Relaxed structures from a DFT study of AlCp adsorbed on Al-terminated γ-TiAl(110)

They can include metastable forms and reference structures, such as a clean host or a free molecule. Learned potentials proposed many of the starting structures, and made any amorphous part.

A slab (Al49C5H5Ti36), relaxed in rev-vdW-DF2 with the first 48 atoms held:
95
Lattice="12.1905 0 0 -4.0635 11.2331 0 0 0 25" pbc="T T F"
Al 0 1.404 6
Al 4.064 1.404 6
Al 8.127 1.404 6
Al 0 4.212 6
Al 4.064 4.212 6
Al 8.127 4.212 6
Al 0 7.021 6
Al 4.064 7.021 6
Al 8.127 7.021 6
Al 0 9.829 6
Al 4.064 9.829 6
Al 8.127 9.829 6
Ti 2.032 0 7.404
Ti 6.095 0 7.404
Ti 10.159 0 7.404
Ti 2.032 2.808 7.404
Ti 6.095 2.808 7.404
Ti 10.159 2.808 7.404
Ti -2.032 5.617 7.404
Ti 2.032 5.617 7.404
Ti 6.095 5.617 7.404
Ti -2.032 8.425 7.404
Ti 2.032 8.425 7.404
Ti 6.095 8.425 7.404
Al 0 1.404 8.808
Al 4.064 1.404 8.808
Al 8.127 1.404 8.808
Al 0 4.212 8.808
Al 4.064 4.212 8.808
Al 8.127 4.212 8.808
Al 0 7.021 8.808
Al 4.064 7.021 8.808
Al 8.127 7.021 8.808
Al 0 9.829 8.808
Al 4.064 9.829 8.808
Al 8.127 9.829 8.808
Ti 2.032 0 10.212
Ti 6.095 0 10.212
Ti 10.159 0 10.212
Ti 2.032 2.808 10.212
Ti 6.095 2.808 10.212
Ti 10.159 2.808 10.212
Ti -2.032 5.617 10.212
Ti 2.032 5.617 10.212
Ti 6.095 5.617 10.212
Ti -2.032 8.425 10.212
Ti 2.032 8.425 10.212
Ti 6.095 8.425 10.212
Al 0.001 1.409 11.641
Al 4.06 1.388 11.629
Al 8.131 1.417 11.641
Al 0.003 4.218 11.636
Al 4.062 4.201 11.615
Al 8.127 4.218 11.637
Al 0 7.015 11.637
Al 4.065 7.033 11.616
Al 8.125 7.015 11.636
Al -0.004 9.816 11.641
Al 4.067 9.845 11.63
Al 8.126 9.824 11.641
Ti 6.095 0 13.045
Ti 2.061 2.797 13.039
Ti 6.056 2.801 13.042
Ti 2.095 5.618 13.021
Ti 6.032 5.616 13.022
Ti 2.07 8.432 13.042
Ti 6.068 8.436 13.04
Ti 10.162 0.025 13.054
Ti 10.169 2.835 13.07
Ti -2.031 5.616 13.114
Ti -2.042 8.398 13.069
Ti -2.034 11.208 13.054
Al 0.105 4.209 14.332
Al 8.027 4.208 14.331
Al 0.099 7.025 14.331
Al 8.025 7.022 14.335
Al 0.019 1.412 14.37
Al 4.059 1.381 14.365
Al 8.113 1.422 14.363
Al 4.06 4.203 14.364
Al 4.066 7.031 14.365
Al 0.012 9.811 14.364
Al 8.109 9.821 14.37
Al 4.068 9.852 14.365
Al -2.025 5.606 15.706
H 9.576 3.372 17.607
H -0.09 4.33 17.624
C 9.86 4.421 17.648
C -1 4.926 17.649
H 7.883 5.479 17.643
H -0.22 7.03 17.64
H 9.366 7.741 17.639
C 8.969 5.531 17.664
C -1.068 6.348 17.657
C 9.749 6.723 17.662

A slab (Al49C5H5Ti36), relaxed in rev-vdW-DF2 with the first 48 atoms held:
95
Lattice="12.1905 0 0 -4.0635 11.2331 0 0 0 25" pbc="T T F"
Al 0 1.404 6
Al 4.064 1.404 6
Al 8.127 1.404 6
Al 0 4.212 6
Al 4.064 4.212 6
Al 8.127 4.212 6
Al 0 7.021 6
Al 4.064 7.021 6
Al 8.127 7.021 6
Al 0 9.829 6
Al 4.064 9.829 6
Al 8.127 9.829 6
Ti 2.032 0 7.404
Ti 6.095 0 7.404
Ti 10.159 0 7.404
Ti 2.032 2.808 7.404
Ti 6.095 2.808 7.404
Ti 10.159 2.808 7.404
Ti -2.032 5.617 7.404
Ti 2.032 5.617 7.404
Ti 6.095 5.617 7.404
Ti -2.032 8.425 7.404
Ti 2.032 8.425 7.404
Ti 6.095 8.425 7.404
Al 0 1.404 8.808
Al 4.064 1.404 8.808
Al 8.127 1.404 8.808
Al 0 4.212 8.808
Al 4.064 4.212 8.808
Al 8.127 4.212 8.808
Al 0 7.021 8.808
Al 4.064 7.021 8.808
Al 8.127 7.021 8.808
Al 0 9.829 8.808
Al 4.064 9.829 8.808
Al 8.127 9.829 8.808
Ti 2.032 0 10.212
Ti 6.095 0 10.212
Ti 10.159 0 10.212
Ti 2.032 2.808 10.212
Ti 6.095 2.808 10.212
Ti 10.159 2.808 10.212
Ti -2.032 5.617 10.212
Ti 2.032 5.617 10.212
Ti 6.095 5.617 10.212
Ti -2.032 8.425 10.212
Ti 2.032 8.425 10.212
Ti 6.095 8.425 10.212
Al -0.004 1.386 11.628
Al 4.067 1.415 11.642
Al 8.128 1.408 11.642
Al -0.002 4.201 11.614
Al 4.063 4.216 11.635
Al 8.13 4.217 11.635
Al 0.002 7.033 11.616
Al 4.061 7.014 11.637
Al 8.126 7.014 11.639
Al 0.004 9.844 11.631
Al 4.063 9.824 11.641
Al 8.123 9.814 11.64
Ti 1.989 2.797 13.039
Ti 10.192 2.795 13.037
Ti -1.968 5.617 13.022
Ti 1.969 5.615 13.021
Ti -1.997 8.428 13.044
Ti 2.007 8.434 13.042
Ti -2.034 11.229 13.045
Ti 6.099 0.024 13.057
Ti 6.105 2.833 13.073
Ti 6.094 5.611 13.113
Ti 6.085 8.396 13.066
Ti 6.094 11.207 13.052
Al 3.955 4.202 14.325
Al 8.238 4.205 14.33
Al 3.967 7.018 14.336
Al 8.218 7.019 14.335
Al -0.005 1.378 14.365
Al 4.047 1.419 14.363
Al 8.15 1.41 14.368
Al -0.002 4.202 14.364
Al 0.004 7.029 14.365
Al 0.004 9.85 14.365
Al 4.049 9.819 14.371
Al 8.137 9.807 14.364
Al 6.088 5.533 15.702
H 6.395 3.172 17.531
C 6.241 4.246 17.61
H 4.006 4.431 17.587
C 4.982 4.91 17.629
H 8.334 5.054 17.629
C 7.261 5.238 17.653
C 5.223 6.314 17.674
C 6.633 6.517 17.685
H 4.466 7.094 17.678
H 7.14 7.479 17.697

A slab (Al49C5H5Ti36), relaxed in rev-vdW-DF2 with the first 48 atoms held:
95
Lattice="12.1905 0 0 -4.0635 11.2331 0 0 0 25" pbc="T T F"
Al 0 1.404 6
Al 4.064 1.404 6
Al 8.127 1.404 6
Al 0 4.212 6
Al 4.064 4.212 6
Al 8.127 4.212 6
Al 0 7.021 6
Al 4.064 7.021 6
Al 8.127 7.021 6
Al 0 9.829 6
Al 4.064 9.829 6
Al 8.127 9.829 6
Ti 2.032 0 7.404
Ti 6.095 0 7.404
Ti 10.159 0 7.404
Ti 2.032 2.808 7.404
Ti 6.095 2.808 7.404
Ti 10.159 2.808 7.404
Ti -2.032 5.617 7.404
Ti 2.032 5.617 7.404
Ti 6.095 5.617 7.404
Ti -2.032 8.425 7.404
Ti 2.032 8.425 7.404
Ti 6.095 8.425 7.404
Al 0 1.404 8.808
Al 4.064 1.404 8.808
Al 8.127 1.404 8.808
Al 0 4.212 8.808
Al 4.064 4.212 8.808
Al 8.127 4.212 8.808
Al 0 7.021 8.808
Al 4.064 7.021 8.808
Al 8.127 7.021 8.808
Al 0 9.829 8.808
Al 4.064 9.829 8.808
Al 8.127 9.829 8.808
Ti 2.032 0 10.212
Ti 6.095 0 10.212
Ti 10.159 0 10.212
Ti 2.032 2.808 10.212
Ti 6.095 2.808 10.212
Ti 10.159 2.808 10.212
Ti -2.032 5.617 10.212
Ti 2.032 5.617 10.212
Ti 6.095 5.617 10.212
Ti -2.032 8.425 10.212
Ti 2.032 8.425 10.212
Ti 6.095 8.425 10.212
Al -0.014 1.415 11.619
Al 8.138 1.419 11.613
Al 0.002 4.216 11.642
Al 4.059 4.192 11.642
Al 8.133 4.227 11.631
Al 0.003 7.033 11.643
Al 4.061 7.002 11.63
Al 8.132 7.027 11.642
Al 4.071 9.815 11.613
Al 8.114 9.817 11.62
Al 4.062 1.391 11.655
Al 0.003 9.842 11.654
Ti 6.207 0.001 13.03
Ti 6.14 2.801 13.047
Ti 10.147 2.83 13.036
Ti 6.09 5.605 13.044
Ti 2.072 8.424 13.042
Ti 6.069 8.406 13.036
Ti -2.131 11.232 12.994
Ti 6.061 11.232 13
Ti 2.01 2.772 13.078
Ti -2.021 5.647 13.054
Ti 2.038 5.594 13.054
Ti -2.033 8.462 13.083
Al -0.116 1.405 14.387
Al 4.182 1.384 14.366
Al 8.164 1.416 14.363
Al -0.015 4.211 14.369
Al 4.074 4.179 14.366
Al 8.14 4.231 14.362
Al 0.025 7.04 14.371
Al 4.067 6.998 14.365
Al 8.11 7.03 14.36
Al 0.132 9.843 14.37
Al 4.093 9.817 14.363
Al 8.006 9.822 14.384
Al -1.988 11.206 15.509
H 6.688 9.898 17.136
H 10.789 1.358 17.151
C 11.659 0.712 17.263
C 7.576 10.517 17.256
C 0.784 1.14 17.446
C -3.312 10.051 17.434
H 1.127 2.17 17.526
H -2.998 9.011 17.504
C -2.424 11.2 17.53
H -1.464 11.183 18.052
